Relaxed crystal structures

SrLa2MnO6 (P63/mmc), relaxed in r2SCAN+U:
{"group": "P6_3/mmc", "cell": {"a": 5.551, "c": 12.286}, "sites": [["Sr", "2b", 0, 0, 0.25], ["La", "4f", "1/3", "2/3", 0.0485], ["Mn", "2a", 0, 0, 0], ["O", "12k", 0.1616, 0.3232, 0.5888]]}

SrLa2MnO6 (P21/c), relaxed in r2SCAN+U:
{"group": "P2_1/n", "cell": {"a": 5.674, "b": 5.987, "c": 8.227, "beta": 90.45}, "sites": [["Mn", "2a", 0, 0, 0], ["Sr", "2d", 0, 0, 0.5], ["La", "4e", 0.4828, 0.0535, 0.2452], ["O", "4e", 0.8848, 0.9444, 0.2169], ["O", "4e", 0.1639, 0.2685, 0.073], ["O", "4e", 0.7245, 0.1704, 0.9498]]}

SrLa2MnO6 (Pc), relaxed in r2SCAN+U:
{"group": "Pn", "cell": {"a": 5.764, "b": 5.922, "c": 8.257, "beta": 91.03}, "sites": [["Mn", "2a", 0, 0.7528, 0], ["La", "2a", 0.0004, 0.7407, 0.5001], ["La", "2a", 0.4837, 0.802, 0.2494], ["Sr", "2a", 0.5135, 0.7082, 0.7496], ["O", "2a", 0.891, 0.7182, 0.2213], ["O", "2a", 0.0882, 0.7914, 0.7785], ["O", "2a", 0.1852, 0.0146, 0.0559], ["O", "2a", 0.8318, 0.4776, 0.9402], ["O", "2a", 0.7381, 0.9429, 0.9541], ["O", "2a", 0.2714, 0.5761, 0.0528]]}

SrLa2MnO6 (Cmcm), relaxed in r2SCAN+U:
{"group": "Cmcm", "cell": {"a": 3.777, "b": 27.207, "c": 5.773}, "sites": [["Sr", "4c", 0, 0.4514, 0.25], ["La", "4c", 0, 0.6388, 0.25], ["La", "4c", 0, 0.7793, 0.25], ["Mn", "4c", 0, 0.0485, 0.25], ["O", "4a", 0, 0, 0], ["O", "4c", 0, 0.5468, 0.25], ["O", "8f", 0, 0.1001, 0.0255], ["O", "8f", 0, 0.2927, 0.5038]]}

SrLa2MnO6 (P21/c), relaxed in r2SCAN+U:
{"group": "P2_1/c", "cell": {"a": 12.402, "b": 5.819, "c": 7.618, "beta": 89.73}, "sites": [["Mn", "4e", 0.2708, 0.249, 0.1236], ["La", "4e", 0.0557, 0.2683, 0.3671], ["La", "4e", 0.2404, 0.757, 0.3968], ["Sr", "4e", 0.4676, 0.2564, 0.3762], ["O", "4e", 0.0527, 0.684, 0.3788], ["O", "4e", 0.2644, 0.3255, 0.3734], ["O", "4e", 0.1561, 0.4606, 0.091], ["O", "4e", 0.174, 0.0051, 0.1624], ["O", "4e", 0.3723, 0.5006, 0.0931], ["O", "4e", 0.3874, 0.0333, 0.1409]]}

SrLa2MnO6 (Pmmn), relaxed in r2SCAN+U:
{"group": "Pmmn", "origin": 2, "cell": {"a": 3.773, "b": 5.674, "c": 12.641}, "sites": [["Mn", "2a", 0.25, 0.25, 0.2742], ["La", "2b", 0.25, 0.75, 0.9383], ["La", "2a", 0.25, 0.25, 0.7617], ["Sr", "2b", 0.25, 0.75, 0.534], ["O", "2a", 0.25, 0.25, 0.9531], ["O", "2b", 0.25, 0.75, 0.7345], ["O", "4e", 0.25, 0.4875, 0.1688], ["O", "4e", 0.25, 0.4892, 0.3811]]}

SrLa2MnO6 (Pnma), relaxed in r2SCAN+U:
{"group": "Pnma", "cell": {"a": 11.8, "b": 3.787, "c": 12.409}, "sites": [["Mn", "4c", 0.8737, 0.25, 0.2147], ["La", "4c", 0.8858, 0.75, 0.4316], ["La", "4c", 0.1432, 0.75, 0.2836], ["Sr", "4c", 0.8661, 0.75, 0.0153], ["O", "4c", 0.0864, 0.75, 0.4606], ["O", "4c", 0.8572, 0.75, 0.224], ["O", "4c", -0.0087, 0.25, 0.3132], ["O", "4c", 0.7492, 0.25, 0.3372], ["O", "4c", 0.7482, 0.25, 0.1115], ["O", "4c", 0.9722, 0.25, 0.1004]]}

SrLa2MnO6 (C2/c), relaxed in r2SCAN+U:
{"group": "I2/c", "cell": {"a": 6.6, "b": 9.342, "c": 11.687, "beta": 125.74}, "sites": [["Mn", "4a", 0, 0, 0], ["Sr", "4e", 0, 0.347, 0.25], ["La", "8f", 0.528, 0.8268, 0.427], ["O", "8f", 0.0257, 0.1715, 0.096], ["O", "8f", 0.237, 0.8939, 0.1737], ["O", "8f", 0.7249, 0.9352, 0.0044]]}

SrLa2MnO6 (Cc), relaxed in r2SCAN+U:
{"group": "Ic", "cell": {"a": 6.667, "b": 9.304, "c": 11.673, "beta": 126.09}, "sites": [["Mn", "4a", 0, -0.0007, 0], ["La", "4a", -0.0014, 0.3494, 0.2491], ["Sr", "4a", 0.527, 0.823, 0.4256], ["La", "4a", 0.4852, 0.1729, 0.5796], ["O", "4a", 0.0435, 0.1675, 0.1107], ["O", "4a", 0.96, 0.8261, 0.8926], ["O", "4a", 0.2384, 0.8924, 0.1692], ["O", "4a", 0.7599, 0.096, 0.8249], ["O", "4a", 0.7303, 0.9261, 0.003], ["O", "4a", 0.2778, 0.0629, 1.0032]]}

SrLa2MnO6 (C2), relaxed in r2SCAN+U:
{"group": "I2", "cell": {"a": 6.642, "b": 9.3, "c": 11.669, "beta": 125.92}, "sites": [["Mn", "4c", -0.0003, 0, 0.7478], ["La", "2a", 0, 0.3466, 0], ["La", "2b", 0, 0.6451, 0.5], ["Sr", "4c", 0.5223, 0.8245, 0.1742], ["La", "4c", 0.4824, 0.1751, 0.3276], ["O", "4c", 0.0348, 0.1677, 0.8562], ["O", "4c", 0.9541, 0.8258, 0.6388], ["O", "4c", 0.2309, 0.8974, 0.9172], ["O", "4c", 0.7548, 0.1017, 0.5736], ["O", "4c", 0.7246, 0.9329, 0.7461], ["O", "4c", 0.2753, 0.0694, 0.7477]]}

SrLa2MnO6 (P21/c), relaxed in r2SCAN+U:
{"group": "P2_1/c", "cell": {"a": 12.971, "b": 5.807, "c": 7.604, "beta": 106.9}, "sites": [["Mn", "4e", 0.2708, 0.2446, 0.259], ["La", "4e", 0.0559, 0.2687, 0.3959], ["La", "4e", 0.2405, 0.7575, 0.5161], ["Sr", "4e", 0.4669, 0.2562, 0.6069], ["O", "4e", 0.0528, 0.6861, 0.4047], ["O", "4e", 0.264, 0.3238, 0.5063], ["O", "4e", 0.158, 0.4626, 0.1711], ["O", "4e", 0.1716, 0.0054, 0.2474], ["O", "4e", 0.3756, 0.4891, 0.2846], ["O", "4e", 0.3841, 0.0204, 0.333]]}

SrLa2MnO6 (P21/m), relaxed in r2SCAN+U:
{"group": "P2_1/m", "cell": {"a": 24.741, "b": 3.839, "c": 5.722, "beta": 91.28}, "sites": [["La", "2e", 0.027, 0.75, 0.7459], ["La", "2e", 0.1188, 0.75, 0.2845], ["La", "2e", 0.1711, 0.25, 0.7848], ["La", "2e", 0.2673, 0.25, 0.266], ["Sr", "2e", 0.3821, 0.25, 0.7312], ["Sr", "2e", 0.4819, 0.25, 0.2507], ["Mn", "2e", 0.2778, 0.75, 0.7417], ["Mn", "2e", 0.3843, 0.75, 0.2289], ["O", "2e", 0.0255, 0.75, 0.1622], ["O", "2e", 0.0739, 0.25, 0.523], ["O", "2e", 0.1189, 0.75, 0.8681], ["O", "2e", 0.1696, 0.25, 0.2018], ["O", "2e", 0.2778, 0.25, 0.7217], ["O", "2e", 0.2343, 0.75, 0.9893], ["O", "2e", 0.2181, 0.75, 0.5302], ["O", "2e", 0.3386, 0.75, 0.949], ["O", "2e", 0.3238, 0.75, 0.4455], ["O", "2e", 0.38, 0.25, 0.2354], ["O", "2e", 0.4436, 0.75, 0.0207], ["O", "2e", 0.437, 0.75, 0.4812]]}

SrLa2MnO6 (P21/m), relaxed in r2SCAN+U:
{"group": "P2_1/m", "cell": {"a": 49.837, "b": 3.851, "c": 5.644, "beta": 90.07}, "sites": [["La", "2e", 0.0135, 0.75, 0.7424], ["La", "2e", 0.0588, 0.75, 0.2756], ["La", "2e", 0.0857, 0.25, 0.7602], ["La", "2e", 0.131, 0.25, 0.2931], ["La", "2e", 0.1579, 0.75, 0.7773], ["La", "2e", 0.2036, 0.75, 0.311], ["La", "2e", 0.2299, 0.25, 0.8053], ["La", "2e", 0.2783, 0.25, 0.2769], ["Sr", "2e", 0.3365, 0.25, 0.7503], ["Sr", "2e", 0.3886, 0.25, 0.2517], ["Sr", "2e", 0.4398, 0.25, 0.7454], ["Sr", "2e", 0.4911, 0.25, 0.2504], ["Mn", "2e", 0.2828, 0.75, 0.7598], ["Mn", "2e", 0.3352, 0.75, 0.2435], ["Mn", "2e", 0.3888, 0.75, 0.7497], ["Mn", "2e", 0.4428, 0.75, 0.2471], ["O", "2e", 0.0124, 0.75, 0.1604], ["O", "2e", 0.0361, 0.25, 0.509], ["O", "2e", 0.0598, 0.75, 0.8575], ["O", "2e", 0.0847, 0.25, 0.1785], ["O", "2e", 0.1083, 0.75, 0.5264], ["O", "2e", 0.1319, 0.25, 0.8762], ["O", "2e", 0.1571, 0.75, 0.1979], ["O", "2e", 0.181, 0.25, 0.5513], ["O", "2e", 0.2039, 0.75, 0.89], ["O", "2e", 0.229, 0.25, 0.2291], ["O", "2e", 0.2828, 0.25, 0.7444], ["O", "2e", 0.2604, 0.75, 0.0086], ["O", "2e", 0.254, 0.75, 0.5479], ["O", "2e", 0.3121, 0.75, 0.9793], ["O", "2e", 0.3058, 0.75, 0.459], ["O", "2e", 0.3344, 0.25, 0.2501], ["O", "2e", 0.3641, 0.75, 0.0125], ["O", "2e", 0.3604, 0.75, 0.5112], ["O", "2e", 0.3888, 0.25, 0.7469], ["O", "2e", 0.4168, 0.75, 0.9817], ["O", "2e", 0.4148, 0.75, 0.4968], ["O", "2e", 0.4413, 0.25, 0.2482], ["O", "2e", 0.4707, 0.75, 0.0204], ["O", "2e", 0.4698, 0.75, 0.4831]]}

SrLa2MnO6 (Cmcm), relaxed in HSE06:
{"group": "Cmcm", "cell": {"a": 3.756, "b": 27.216, "c": 5.771}, "sites": [["Sr", "4c", 0, 0.4519, 0.25], ["La", "4c", 0, 0.6384, 0.25], ["La", "4c", 0, 0.7784, 0.25], ["Mn", "4c", 0, 0.0485, 0.25], ["O", "4a", 0, 0, 0], ["O", "4c", 0, 0.547, 0.25], ["O", "8f", 0, 0.0996, 0.0283], ["O", "8f", 0, 0.2929, 0.5039]]}

SrLa2MnO6 (P21/m), relaxed in HSE06:
{"group": "P2_1/m", "cell": {"a": 24.654, "b": 3.819, "c": 5.735, "beta": 91.39}, "sites": [["La", "2e", 0.0274, 0.75, 0.7484], ["La", "2e", 0.1187, 0.75, 0.2856], ["La", "2e", 0.1714, 0.25, 0.7895], ["La", "2e", 0.2668, 0.25, 0.2739], ["Sr", "2e", 0.3821, 0.25, 0.7298], ["Sr", "2e", 0.4819, 0.25, 0.2503], ["Mn", "2e", 0.2779, 0.75, 0.7447], ["Mn", "2e", 0.3843, 0.75, 0.2267], ["O", "2e", 0.0254, 0.75, 0.162], ["O", "2e", 0.0743, 0.25, 0.5256], ["O", "2e", 0.1191, 0.75, 0.8724], ["O", "2e", 0.1696, 0.25, 0.2031], ["O", "2e", 0.278, 0.25, 0.7212], ["O", "2e", 0.2354, 0.75, 0.9902], ["O", "2e", 0.218, 0.75, 0.5357], ["O", "2e", 0.3392, 0.75, 0.9447], ["O", "2e", 0.3236, 0.75, 0.4416], ["O", "2e", 0.3801, 0.25, 0.233], ["O", "2e", 0.4436, 0.75, 0.0226], ["O", "2e", 0.4366, 0.75, 0.4779]]}

SrLa2MnO6 (P-1), relaxed in r2SCAN+U:
{"group": "P-1", "cell": {"a": 5.445, "b": 6.894, "c": 14.877, "alpha": 81.68, "beta": 79.53, "gamma": 89.96}, "sites": [["Sr", "2i", 0.104, 0.1625, 0.2933], ["Sr", "2i", 0.2223, 0.4148, 0.0529], ["La", "2i", 0.0611, 0.6696, 0.3825], ["La", "2i", 0.2891, 0.9564, 0.9229], ["La", "2i", 0.3504, 0.4504, 0.793], ["La", "2i", 0.5005, 0.2458, 0.4547], ["Mn", "2i", 0.1745, 0.8, 0.1535], ["Mn", "2i", 0.4106, 0.0846, 0.6741], ["O", "2i", 0.0277, 0.2564, 0.9267], ["O", "2i", 0.0821, 0.3461, 0.4409], ["O", "2i", 0.1224, 0.1321, 0.7632], ["O", "2i", 0.1323, 0.523, 0.221], ["O", "2i", 0.2195, 0.048, 0.5893], ["O", "2i", 0.2141, 0.0599, 0.0946], ["O", "2i", 0.2843, 0.6376, 0.9068], ["O", "2i", 0.3135, 0.9401, 0.4134], ["O", "2i", 0.3818, 0.8576, 0.2406], ["O", "2i", 0.4024, 0.8038, 0.7092], ["O", "2i", 0.4253, 0.3855, 0.6186], ["O", "2i", 0.4558, 0.7342, 0.0755]]}

SrLa2GeO6 (Pna21), no spin, relaxed in r2SCAN+U:
{"group": "Pna2_1", "cell": {"a": 6.835, "b": 14.331, "c": 5.526}, "sites": [["Sr", "4a", 0.0157, 0.1975, 0], ["La", "4a", 0.1485, 0.3251, 0.5021], ["La", "4a", 0.1821, 0.0439, 0.4839], ["Ge", "4a", 0.0818, 0.5855, 0.4774], ["O", "4a", 0.0104, 0.483, 0.678], ["O", "4a", 0.0169, 0.8264, 0.9734], ["O", "4a", 0.1544, 0.03, 0.957], ["O", "4a", 0.1502, 0.6604, 0.7354], ["O", "4a", 0.1617, 0.6762, 0.2556], ["O", "4a", 0.1813, 0.3665, -0.0143]]}

SrLa2GeO6 (P21/c), no spin, relaxed in r2SCAN+U:
{"group": "P2_1/c", "cell": {"a": 12.296, "b": 5.818, "c": 7.754, "beta": 89.57}, "sites": [["Ge", "4e", 0.2701, 0.2505, 0.1253], ["La", "4e", 0.0521, 0.2666, 0.3672], ["La", "4e", 0.239, 0.7559, 0.3948], ["Sr", "4e", 0.4692, 0.2559, 0.3772], ["O", "4e", 0.0532, 0.68, 0.379], ["O", "4e", 0.264, 0.3267, 0.3715], ["O", "4e", 0.1539, 0.4581, 0.0893], ["O", "4e", 0.1744, 0.0039, 0.1626], ["O", "4e", 0.3702, 0.5001, 0.0916], ["O", "4e", 0.3889, 0.042, 0.1406]]}
